Relaxed structures: amorphous SiO2/HfO2 with an oxide layer of 75% P and 25% Tl

Each slab has the added oxide between SiO2 below and HfO2 above. Learned potentials melted, quenched and relaxed it. DFT then relaxed only its middle, for up to 12 steps.

A slab (Hf24O112P6Si24Tl2), relaxed in r2SCAN:
168
Lattice="10.5 0 0 0 10.5 0 0 0 30" pbc="T T F"
O 7.008 1.477 5.226
O 7.602 4.289 5.259
O 7.91 9.407 5.311
O 3.692 1.853 5.426
O 3.615 4.779 5.527
O 8.846 6.849 5.484
O 2.352 7.379 5.602
O 5.194 10.15 5.63
O 0.074 8.82 5.834
O 2.514 9.981 5.928
Si 6.789 10.482 5.87
Si 7.038 2.917 5.996
Si 9.007 8.393 6.037
Si 7.943 5.652 6.131
Si 3.836 0.393 6.18
Si 3.943 3.288 6.181
Si 2.973 6.073 6.349
Si 1.629 8.667 6.322
O 6.534 6.389 6.443
O 5.534 3.272 6.536
O 1.665 5.462 7.1
O 8.116 2.613 7.162
O 2.869 3.189 7.41
O 4.109 6.675 7.355
O 8.678 5.124 7.495
O 6.96 10.434 7.491
O 8.649 8.45 7.635
O 0.127 3.354 7.714
O 3.984 0.674 7.785
Si 5.672 6.67 7.775
Si 1.584 4.051 7.878
O 1.655 8.47 7.949
Si 9.042 3.619 8.01
Si 7.398 9.168 8.411
O 6.181 8.06 8.47
O 5.913 5.393 8.743
Si 3.468 0.683 9.284
O 1.751 4.311 9.479
Si 1.613 8.877 9.49
O 2.06 10.428 9.5
O 8.887 3.454 9.603
O 3.117 2.139 9.84
O 7.853 9.697 9.85
O 4.764 0.093 10.056
O 0.15 8.667 10.147
Si 5.944 5.28 10.39
Si 1.991 3.086 10.508
O 2.696 8.151 10.477
O 0.565 2.348 10.77
Si 9.48 2.74 10.939
O 7.431 5.652 10.928
O 5.421 3.855 10.979
O 8.495 1.477 11.171
O 4.926 6.299 11.161
Si 7.994 10.439 11.291
Si 4.972 0.203 11.657
Si 10.238 8.543 11.729
O 2.826 3.577 11.807
O 9.335 7.204 11.902
Si 2.764 8.628 12.046
O 6.514 10.278 11.971
Si 4.391 3.201 12.063
O 9.196 9.727 12.121
O 4.823 1.691 12.177
O 9.515 3.816 12.153
O 3.627 9.993 12.239
Si 7.951 6.457 12.258
O 1.19 8.678 12.509
Si 5.109 6.886 12.668
O 6.665 7.399 12.713
O 3.724 7.661 12.912
O 8.206 5.414 13.474
O 4.545 3.59 13.657
P 9.08 4.104 13.671
O 5.042 5.896 13.976
O 8.294 2.984 14.201
O 2.592 5.107 14.272
O 10.343 4.491 14.442
P 4.048 4.801 14.461
O 10.39 7.197 14.625
Tl 10.29 1.251 15.084
Tl 5.875 10.312 15.396
Hf 1.024 5.754 15.644
P 9.693 7.945 15.802
O 9.806 9.418 15.789
O 4.378 4.503 15.944
O 8.24 7.461 16.017
O 3.432 0.053 16.27
O 2.869 6.402 16.521
O 7.601 1.168 16.596
O 0.049 7.209 16.939
O 5.379 6.483 16.987
P 4.092 5.702 17.077
O 1.956 1.9 17.233
O 0.69 4.825 17.336
P 2.585 0.5 17.403
O 9.583 2.409 17.477
O 6.168 9.171 17.566
Hf 7.067 7.368 17.717
P 8.346 1.566 17.809
O 1.422 10.014 17.753
O 3.886 4.955 18.352
O 8.089 5.681 18.496
Hf 0.769 3.065 18.596
O 8.89 0.337 18.679
O 3.506 0.542 18.748
Hf 10.054 6.21 18.773
O 7.5 2.238 18.949
O 8.884 8.137 18.878
O 3.651 8.107 18.951
Hf 5.054 9.41 19.225
Hf 0.134 9.676 19.277
O 10.11 4.402 19.637
O 6.264 7.615 19.63
O 0.666 1.306 19.689
O 2.369 3.228 19.747
O 0.828 7.554 19.662
O 6.068 4.404 20.232
Hf 4.088 4.361 20.349
Hf 8.014 4.462 20.381
O 6.649 10.019 20.462
Hf 8.034 0.944 20.575
Hf 2.575 1.151 20.579
Hf 2.612 7.985 20.587
Hf 7.846 8.165 20.65
O 1.524 9.773 20.677
O 8.804 6.316 20.981
O 3.948 9.72 21.048
O 9.216 9.778 21.019
O 8.79 2.721 21.143
O 3.671 6.208 21.067
O 4.136 2.479 21.157
O 2.636 0.985 22.728
O 7.886 0.968 22.727
O 2.636 4.479 22.721
O 7.886 4.469 22.722
O 2.636 7.987 22.725
O 7.886 7.971 22.726
O 5.165 0.976 22.921
O 10.415 0.978 22.924
O 5.165 4.476 22.917
O 10.415 4.476 22.923
O 5.165 7.979 22.919
O 10.413 7.981 22.925
Hf 4.05 2.726 23.206
Hf 9.301 2.725 23.209
Hf 4.053 6.228 23.203
Hf 9.303 6.225 23.208
Hf 4.049 9.728 23.21
Hf 9.299 9.728 23.212
Hf 1.386 0.981 24.315
Hf 6.635 0.971 24.312
Hf 1.391 4.478 24.31
Hf 6.638 4.471 24.307
Hf 1.388 7.981 24.312
Hf 6.636 7.971 24.31
O 0.24 2.73 24.739
O 2.683 2.734 24.683
O 5.489 2.724 24.734
O 7.93 2.72 24.68
O 0.245 6.23 24.734
O 2.686 6.231 24.676
O 5.492 6.224 24.731
O 7.935 6.215 24.68
O 0.238 9.733 24.741
O 2.681 9.732 24.685
O 5.488 9.724 24.738
O 7.93 9.716 24.686

A slab (Hf24O112P6Si24Tl2), relaxed in r2SCAN:
168
Lattice="10.5 0 0 0 10.5 0 0 0 30" pbc="T T F"
O 9.705 2.914 5.233
O 0.666 5.363 5.151
O 2.442 7.147 5.52
O 4.953 0.424 5.591
O 10.183 0.298 5.66
O 7.594 1.298 5.671
O 0.193 8.203 5.757
O 2.316 9.972 5.757
Si 9.18 1.547 6.009
Si 10.303 4.247 5.966
O 4.221 5.457 5.999
Si 0.956 6.766 5.974
O 5.508 2.968 6.126
O 4.506 8.368 6.219
Si 0.749 9.684 6.223
Si 6.073 1.426 6.273
O 6.653 5.391 6.264
Si 3.874 9.891 6.294
O 9.153 5.271 6.425
Si 3.725 6.947 6.456
Si 5.353 4.503 6.643
O 0.578 3.699 7.287
Si 7.882 5.614 7.269
O 9.308 1.839 7.608
O 0.909 6.389 7.573
O 6.154 0.969 7.839
O 7.91 7.113 7.92
O 0.769 9.697 7.856
O 3.804 10.355 7.858
O 3.369 6.848 8.053
O 5.13 4.514 8.264
Si 10.492 2.656 8.383
O 7.689 4.542 8.491
Si 4.909 0.551 8.808
O 1.204 1.643 8.761
Si 2.011 6.292 8.759
Si 0.991 0.084 9.186
Si 6.316 4.753 9.35
O 4.387 1.92 9.495
O 2.249 4.82 9.472
Si 7.749 7.18 9.539
O 9.88 3.348 9.704
O 6.416 6.282 9.906
O 1.529 7.235 9.985
O 5.298 10.071 10.032
O 10.156 0.064 10.124
O 2.202 10.092 10.149
O 9.067 6.462 10.165
O 7.663 8.629 10.244
O 6.139 3.705 10.542
Si 4.943 2.656 10.831
Si 2.419 4.394 11.055
Si 10.012 3.406 11.319
O 3.671 3.448 11.414
O 1.091 3.651 11.614
Si 1.634 7.033 11.601
Si 5.263 10.434 11.617
Si 10.024 0.413 11.71
O 5.612 1.524 11.79
Si 9.224 6.254 11.767
Si 2.288 9.906 11.773
O 9.58 1.966 11.938
O 2.608 5.775 11.879
Si 7.767 8.808 11.875
O 9.136 4.627 11.978
O 0.183 6.73 12.238
O 2.199 8.374 12.236
O 3.768 10.36 12.233
O 8.915 9.883 12.286
O 1.005 0.213 12.381
O 8.133 7.299 12.435
O 6.335 9.453 12.351
Tl 5.496 0.247 15.135
O 3.15 5.946 15.108
O 3.23 9.543 15.202
Tl 1.734 3.728 15.292
O 6.994 8.608 15.655
O 9.675 6.339 16.286
O 1.258 8.406 16.378
P 3.547 6.155 16.514
P 2.707 8.978 16.458
O 4.061 2.583 16.748
O 9.925 3.868 16.851
O 4.958 5.682 16.902
O 7.622 4.968 17.05
O 3.58 7.72 16.951
P 9.137 5.098 17.051
P 7.267 8.699 17.106
O 8.819 8.875 17.432
O 2.53 5.473 17.473
Hf 10.444 7.681 17.63
O 2.711 9.962 17.64
O 6.481 9.919 17.712
O 6.85 7.461 17.97
P 4.34 2.709 18.18
Hf 6.215 5.604 18.456
O 9.432 5.816 18.546
O 5.594 3.471 18.704
O 4.414 1.321 19.001
O 3.225 3.378 19.098
O 1.143 6.883 19.138
O 0.485 9.207 19.254
O 0.778 1.22 19.446
O 7.845 1.275 19.446
O 4.326 6.073 19.445
Hf 2.452 5.367 19.555
Hf 2.488 10.46 19.598
O 0.426 4.321 19.711
O 8.088 4.332 19.707
O 4.314 9.223 19.726
Hf 6.122 10.366 19.684
O 7.881 9.292 19.781
Hf 9.507 0.122 19.889
P 9.492 4.98 20.059
O 6.416 6.613 20.471
O 9.494 6.402 20.818
Hf 4.507 7.581 20.865
Hf 0.888 7.914 20.903
Hf 0.896 2.588 20.966
Hf 7.666 2.648 20.951
Hf 4.348 2.697 20.968
O 2.692 1.447 21.062
O 5.937 1.365 21.103
Hf 7.833 7.828 21.06
O 2.607 6.747 21.154
O 9.568 1.514 21.31
O 2.254 9.335 21.297
O 2.549 3.997 21.398
O 5.998 3.872 21.474
O 9.513 4.021 21.459
O 6.095 9.013 21.467
O 9.659 9.111 21.46
O 0.796 2.757 23.093
O 4.299 2.755 23.088
O 7.798 2.759 23.088
O 0.805 8.008 23.075
O 4.299 8.006 23.086
O 7.798 8.008 23.079
O 0.802 0.037 23.272
O 4.303 0.033 23.285
O 7.8 0.036 23.279
O 0.804 5.282 23.277
O 4.302 5.282 23.278
O 7.802 5.286 23.276
Hf 2.553 4.167 23.572
Hf 6.052 4.169 23.567
Hf 9.551 4.171 23.573
Hf 2.551 9.419 23.564
Hf 6.052 9.42 23.569
Hf 9.552 9.423 23.558
Hf 0.801 1.502 24.673
Hf 4.303 1.505 24.674
Hf 7.802 1.507 24.672
Hf 0.805 6.759 24.661
Hf 4.303 6.753 24.669
Hf 7.803 6.758 24.664
O 2.551 2.799 25.048
O 6.049 2.8 25.043
O 9.545 2.803 25.05
O 6.055 8.048 25.041
O 2.546 8.051 25.039
O 9.553 8.054 25.029
O 2.548 0.357 25.092
O 6.054 0.357 25.1
O 9.554 0.359 25.089
O 2.554 5.609 25.093
O 6.053 5.607 25.092
O 9.554 5.614 25.091

A slab (Hf24O112P6Si24Tl2), relaxed in r2SCAN:
168
Lattice="10.5 0 0 0 10.5 0 0 0 30" pbc="T T F"
O 9.567 7.525 5.077
O 6.724 8.22 5.056
O 1.742 6.793 5.533
O 4.538 7.1 5.577
Si 8.147 7.855 5.845
Si 5.357 8.448 5.994
Si 0.199 6.823 6.056
O 7.968 3.675 6.226
O 10.166 5.298 6.305
Si 3.17 6.574 6.305
O 4.016 9.436 6.336
O 6.979 1.038 6.518
O 5.403 3.307 6.506
O 3.407 5.007 6.557
O 8.493 9.266 6.627
O 7.877 6.436 6.69
Si 6.842 2.643 6.854
Si 8.683 5.002 6.911
Si 7.304 10.127 7.339
O 6.141 8.973 7.351
Si 4.506 4.257 7.473
O 0.11 7.643 7.457
O 3.148 7.397 7.71
Si 3.329 9.028 7.785
O 1.824 9.548 8.034
O 5.345 5.358 8.386
O 6.963 2.756 8.464
O 3.683 3.305 8.484
O 8.854 4.557 8.485
Si 0.592 8.653 8.621
O 7.638 0.006 8.865
O 9.391 1.949 9.111
O 4.172 9.455 9.101
O 10.077 9.801 9.105
Si 8.366 3.222 9.299
Si 9.034 0.415 9.564
O 0.682 7.668 9.9
Si 3.328 3.608 10.005
O 2.01 4.579 10.02
Si 5.257 5.728 9.964
O 4.421 7.079 10.223
Si 4.415 8.672 10.482
O 6.71 5.981 10.565
O 4.564 4.438 10.667
O 2.994 2.256 10.802
O 8.425 3.519 10.928
O 8.82 0.321 11.147
Si 10.323 7.372 11.25
O 5.777 9.225 11.164
O 8.708 7.326 11.328
Si 1.312 4.759 11.461
O 0.126 5.806 11.55
O 3.222 8.928 11.565
O 1.195 0.608 11.797
O 0.824 3.274 11.924
Si 7.463 6.454 11.907
Si 1.929 2.033 12.014
O 0.285 8.55 12.237
O 2.547 5.313 12.396
Si 8.368 3.592 12.614
Si 8.49 0.53 12.705
Si 6.166 9.025 12.736
O 7.708 5.08 12.75
O 7.954 2.043 12.908
O 6.605 7.463 12.859
Si 0.699 9.974 12.854
Si 3.318 8.857 13.184
O 7.317 10.041 13.178
O 2.679 2.153 13.408
O 9.851 0.123 13.522
O 4.814 9.346 13.617
O 3.393 7.292 13.674
P 2.467 6.033 13.79
O 2.017 9.62 13.783
O 1.072 6.417 14.082
O 9.106 3.772 14.175
O 3.192 5.112 14.762
O 0.838 3.455 14.964
O 4.846 2.751 15.079
Hf 2.792 3.098 15.148
P 9.905 3.287 15.422
O 7.042 1.761 15.826
O 9.661 1.814 15.784
O 8.417 7.39 15.777
O 2.645 1.261 16.122
P 5.679 2.263 16.228
Tl 0.42 6.643 16.422
Tl 5.173 7.379 16.494
O 7.202 9.478 16.597
O 5.035 0.857 16.739
O 9.69 4.122 16.688
P 8.321 8.43 16.822
Hf 8.38 0.773 17.004
O 9.571 9.433 16.974
P 3.523 0.536 17.098
O 2.588 3.765 17.1
O 3.243 9.536 17.133
O 5.7 3.287 17.338
O 8.361 2.328 18.325
O 8.326 7.804 18.28
O 3.413 1.01 18.557
P 2.278 3.911 18.572
O 1.461 5.228 18.736
O 4.806 6.115 18.805
O 0.953 8.011 18.842
Hf 9.473 3.925 18.887
O 7.724 4.957 18.94
O 8.155 10.472 18.893
O 0.774 0.085 18.953
O 1.173 2.888 19.048
Hf 5.636 4.291 19.183
Hf 2.473 9.375 19.181
O 3.572 3.677 19.349
Hf 9.74 9.152 19.252
O 4.471 9.325 19.634
O 5.993 2.319 19.944
Hf 7.848 1.35 20.307
Hf 4.646 0.748 20.354
Hf 1.129 6.523 20.398
Hf 7.933 6.564 20.361
Hf 0.733 1.391 20.462
O 9.547 2.576 20.478
Hf 4.594 7.157 20.512
O 9.83 5.218 20.563
O 9.587 7.747 20.628
O 6.459 7.779 20.584
O 2.659 7.958 20.623
O 2.603 0.299 20.85
O 9.707 0.042 20.902
O 6.14 5.198 20.913
O 6.368 0.046 20.968
O 2.725 5.466 20.995
O 0.967 1.21 22.528
O 4.479 1.212 22.526
O 7.972 1.217 22.526
O 0.975 6.46 22.521
O 4.47 6.462 22.523
O 7.971 6.465 22.52
O 0.973 3.931 22.717
O 4.472 3.933 22.713
O 7.972 3.938 22.721
O 0.97 9.183 22.718
O 4.471 9.184 22.722
O 7.971 9.188 22.717
Hf 2.722 5.049 23.004
Hf 9.723 5.049 23.003
Hf 6.221 5.051 23.003
Hf 2.721 10.297 23.009
Hf 6.221 10.303 23.01
Hf 9.721 10.303 23.009
Hf 0.971 2.464 24.111
Hf 4.472 2.465 24.108
Hf 7.971 2.465 24.112
Hf 0.97 7.71 24.107
Hf 4.47 7.712 24.109
Hf 7.97 7.715 24.105
O 2.724 1.168 24.478
O 6.225 1.17 24.486
O 9.719 1.169 24.486
O 2.722 3.61 24.534
O 6.219 3.613 24.532
O 9.722 3.612 24.535
O 2.721 6.416 24.479
O 6.22 6.419 24.478
O 9.723 6.419 24.475
O 2.718 8.859 24.537
O 6.221 8.861 24.535
O 9.719 8.86 24.534

A slab (Hf24O112P6Si24Tl2), relaxed in r2SCAN:
168
Lattice="10.5 0 0 0 10.5 0 0 0 30" pbc="T T F"
O 8.241 4.316 5.12
O 0.232 5.026 5.239
O 5.349 4.508 5.253
O 10.277 2.437 5.642
O 2.716 5.594 5.653
O 0.695 7.567 5.71
Si 9.689 3.949 5.826
Si 6.854 4.629 5.935
O 0.072 10.287 5.888
O 8.18 1.117 6.082
Si 1.188 6.043 6.057
O 2.595 9.152 6.069
Si 3.985 4.705 6.178
O 5.634 1.477 6.302
Si 9.772 1.103 6.44
O 3.477 3.138 6.417
O 6.851 6.189 6.444
Si 0.996 9.025 6.376
O 5.046 8.304 6.881
Si 7.044 1.832 6.997
Si 4.295 1.884 7.114
O 6.988 3.467 7.086
Si 3.743 9.258 7.218
O 3.729 0.395 7.431
O 4.532 5.652 7.429
Si 5.669 6.847 7.384
O 9.613 4.097 7.453
O 0.929 5.877 7.668
O 0.747 9.041 7.987
O 9.845 1.242 8.091
O 7.288 1.22 8.493
O 4.702 2.615 8.498
Si 10.188 5.199 8.491
O 3.22 8.6 8.611
O 8.946 6.193 8.776
O 6.398 7.083 8.809
Si 1.738 8.799 9.239
Si 8.714 1.266 9.281
O 2.632 4.064 9.575
Si 7.68 6.619 9.684
Si 3.958 3.155 9.793
O 0.173 4.583 9.917
O 1.202 7.498 10.027
O 8.96 0.047 10.333
O 8.648 2.57 10.268
O 1.816 10.014 10.305
O 3.559 1.824 10.625
O 8.165 7.83 10.63
O 7.253 5.453 10.73
O 4.886 4.045 10.761
Si 1.538 4.342 10.762
Si 1.223 7.162 11.618
O 1.807 5.654 11.705
Si 8.124 2.634 11.815
O 1.61 3.053 11.786
Si 1.744 9.912 11.935
Si 9.215 10.497 11.946
O 6.515 2.414 11.957
Si 2.885 2.054 12.086
Si 5.329 3.492 12.218
O 10.222 7.238 12.204
Si 8.692 7.758 12.162
Si 7.4 5.272 12.344
O 2.092 8.36 12.326
O 0.239 10.262 12.318
O 8.482 4.058 12.506
O 2.626 0.567 12.646
O 8.772 1.394 12.621
O 8.452 9.268 12.682
O 4.043 2.827 12.975
O 5.994 4.756 12.991
O 7.845 6.665 13.014
O 0.674 1.734 14.936
O 0.192 8.91 15.146
Tl 9.037 0.394 15.462
O 6.249 10.016 15.453
O 0.277 4.093 15.608
O 0.552 6.577 15.94
P 0.976 2.611 16.087
Tl 4.595 2.177 16.152
P 0.621 8.148 16.322
O 3.05 0.095 16.413
O 6.86 7.717 16.398
O 2.354 2.985 16.483
P 10.42 5.263 16.533
O 8.916 5.455 16.488
O 4.491 8.451 16.489
P 6.022 9.018 16.5
O 2.179 8.186 16.62
P 3.244 9.282 17.034
O 0.111 2.182 17.353
O 10.448 8.48 17.646
Hf 7.487 6.29 17.653
O 6.142 4.963 17.817
O 0.472 5.03 17.904
O 6.116 9.495 17.958
O 3.313 9.291 18.584
O 3.487 4.09 19.225
O 8.855 6.511 19.237
O 7.155 1.008 19.311
Hf 10.227 1.859 19.29
O 6.429 7.087 19.269
O 8.953 3.568 19.433
O 9.357 10.445 19.369
Hf 5.065 5.193 19.52
O 3.962 6.954 19.502
Hf 5.179 8.652 19.578
O 0.938 7.045 19.693
Hf 0.252 8.982 19.731
O 1.277 0.438 19.766
O 5.824 3.039 19.819
O 4.799 0.519 19.855
Hf 10.493 5.18 19.888
P 5.938 1.533 20.07
O 0.926 3.227 20.08
Hf 2.893 0.03 20.905
O 6.678 5.225 20.944
Hf 7.792 6.982 20.897
O 6.779 8.901 20.895
Hf 8.082 10.477 20.946
Hf 7.765 3.511 21.015
Hf 2.686 3.68 20.951
Hf 2.549 7.016 20.98
O 1.624 8.887 21.203
O 1.454 5.313 21.324
O 9.32 8.688 21.284
O 9.194 1.768 21.358
O 4.083 8.835 21.354
O 6.517 1.541 21.527
O 3.473 1.856 21.478
O 4.011 5.282 21.474
O 9.147 5.252 21.47
O 2.817 0.028 23.084
O 8.067 0.03 23.087
O 2.819 3.534 23.086
O 8.069 3.528 23.086
O 2.818 7.029 23.085
O 8.068 7.032 23.085
O 0.094 0.028 23.282
O 5.348 0.03 23.282
O 0.099 3.529 23.282
O 5.347 3.529 23.284
O 0.096 7.025 23.282
O 5.347 7.031 23.281
Hf 4.235 1.779 23.567
Hf 9.483 1.779 23.568
Hf 4.233 5.28 23.569
Hf 9.483 5.277 23.569
Hf 4.233 8.78 23.568
Hf 9.482 8.776 23.568
Hf 1.569 0.027 24.669
Hf 6.821 0.029 24.673
Hf 1.571 3.528 24.672
Hf 6.821 3.529 24.673
Hf 1.571 7.026 24.672
Hf 6.819 7.03 24.671
O 2.867 1.781 25.037
O 8.118 1.782 25.044
O 2.867 5.282 25.044
O 8.115 5.28 25.041
O 2.868 8.779 25.043
O 8.118 8.779 25.044
O 0.426 1.779 25.095
O 5.675 1.779 25.098
O 0.424 5.277 25.099
O 5.674 5.281 25.096
O 0.426 8.777 25.092
O 5.676 8.782 25.095

A slab (Hf24O112P6Si24Tl2), relaxed in r2SCAN:
168
Lattice="10.5 0 0 0 10.5 0 0 0 30" pbc="T T F"
O 6.974 1.133 5.111
O 1.548 0.157 5.336
O 4.211 0.313 5.292
O 9.504 0.503 5.301
O 8.792 3.213 5.301
Si 8.408 1.641 5.7
O 10.424 8.464 5.829
O 9.564 5.928 5.949
Si 5.689 0.572 5.962
Si 2.854 0.858 6.008
Si 0.152 10.073 5.995
O 3.076 2.492 6.083
Si 8.686 4.574 6.246
O 7.142 5.053 6.228
O 6.045 9.573 6.456
Si 9.586 7.378 6.726
O 4.683 4.481 6.845
O 8.088 7.968 6.826
O 5.433 1.809 6.999
Si 4.251 2.934 7.144
O 8.391 1.663 7.335
Si 5.97 5.375 7.292
O 5.741 6.997 7.371
Si 6.633 8.383 7.369
O 2.651 0.529 7.618
O 0.215 10.229 7.63
O 0.504 2.255 7.673
O 9.149 4.119 7.74
Si 9.465 2.589 8.137
Si 1.196 0.878 8.252
O 10.138 7.206 8.26
O 3.826 2.789 8.684
O 6.43 4.784 8.728
O 6.766 9.087 8.811
O 5.624 0.723 9.691
O 9.281 2.612 9.773
Si 10.284 7.597 9.813
O 1.193 0.851 9.862
Si 4.594 1.994 9.937
O 1.367 8.046 10.004
O 4.238 8.869 9.982
Si 5.735 9.622 9.961
O 4.344 5.527 10.148
Si 5.774 4.765 10.174
O 9.261 8.737 10.437
O 9.669 6.232 10.534
O 5.507 3.214 10.627
O 3.458 1.274 10.743
Si 2.805 8.494 10.738
O 6.729 5.86 10.907
Si 9.227 3.031 11.345
O 2.248 4.578 11.343
O 6.646 9.227 11.282
Si 1.949 0.787 11.37
Si 8.287 5.91 11.373
Si 3.451 5.641 11.464
O 3.043 7.185 11.687
Si 8.164 8.756 11.665
O 2.468 9.725 11.715
O 8.382 4.346 11.765
O 0.122 3.426 12.032
O 0.416 0.394 12.225
O 8.626 1.774 12.172
O 8.194 7.248 12.341
Si 1.654 3.505 12.425
O 2.174 2.013 12.499
O 4.288 5.197 12.809
Si 9.507 0.636 12.908
O 8.66 9.74 12.86
Tl 0.937 8.468 13.627
O 2.066 4.155 13.879
Si 3.524 4.797 14.161
O 9.601 1.004 14.517
O 3.143 6.267 14.848
O 4.497 3.729 14.948
Tl 6.501 8.281 14.995
O 2.688 9.255 15.327
P 9.788 1.27 16.041
O 5.576 6.158 15.983
O 0.977 6.864 16.071
P 2.391 6.364 16.207
O 0.665 1.88 16.261
P 4.461 2.989 16.328
O 5.449 1.86 16.452
O 8.699 2.199 16.553
O 3.083 2.487 16.601
O 8.833 7.518 16.725
P 3.186 9.068 16.694
O 2.475 4.989 16.804
O 9.771 10.412 16.751
O 7.264 4.57 16.956
P 5.951 5.316 17.14
O 3.202 7.452 17.055
O 4.552 9.564 17.075
O 10.232 4.402 17.227
O 7.07 10.069 17.306
O 4.876 4.112 17.366
Hf 1.409 3.288 17.541
Hf 10.194 6.371 17.76
Hf 8.691 9.057 17.822
O 2.159 9.644 17.784
Hf 5.729 0.594 18.135
Hf 8.539 3.556 18.166
O 5.861 6.036 18.495
O 7.001 2.178 18.74
O 1.394 6.104 18.885
O 10.208 8.135 18.934
O 10.161 2.416 19.021
O 8.787 5.575 18.971
O 3.684 0.582 19.2
O 2.418 3.113 19.161
O 7.467 8.198 19.268
P 2.684 9.954 19.287
O 3.349 8.657 19.729
Hf 2.77 6.702 20.048
Hf 7.13 6.21 20.074
O 1.374 10.217 20.073
O 6.307 0.212 20.16
O 7.145 4.226 20.263
Hf 10.414 1.361 20.648
O 3.631 5.103 20.701
O 9.213 10.075 20.691
Hf 6.858 2.356 20.756
Hf 3.244 3.203 20.929
Hf 10.312 8.405 20.899
Hf 7.042 9.077 20.991
O 5.814 7.445 21.149
O 8.704 2.037 21.445
O 4.977 2.301 21.38
O 1.497 7.346 21.395
O 8.624 7.411 21.396
O 1.565 2.138 21.475
O 3.388 3.454 23.095
O 6.899 3.452 23.097
O 10.395 3.454 23.098
O 3.391 8.702 23.089
O 6.899 8.702 23.091
O 10.394 8.702 23.09
O 3.39 0.925 23.289
O 6.896 0.924 23.287
O 10.392 0.926 23.292
O 3.394 6.174 23.29
O 6.892 6.172 23.286
O 10.391 6.173 23.29
Hf 1.641 2.041 23.581
Hf 5.142 2.039 23.573
Hf 8.644 2.043 23.579
Hf 1.641 7.288 23.572
Hf 5.143 7.289 23.574
Hf 8.643 7.29 23.572
Hf 3.391 4.702 24.681
Hf 6.892 4.705 24.68
Hf 10.391 4.703 24.683
Hf 3.391 9.95 24.676
Hf 6.894 9.953 24.676
Hf 10.392 9.95 24.677
O 5.139 3.407 25.045
O 1.645 8.653 25.046
O 5.143 8.657 25.045
O 8.645 8.656 25.047
O 1.641 0.596 25.107
O 5.143 0.598 25.099
O 8.642 0.6 25.106
O 1.644 3.406 25.057
O 8.647 3.408 25.056
O 1.641 5.85 25.104
O 5.144 5.85 25.107
O 8.638 5.851 25.104
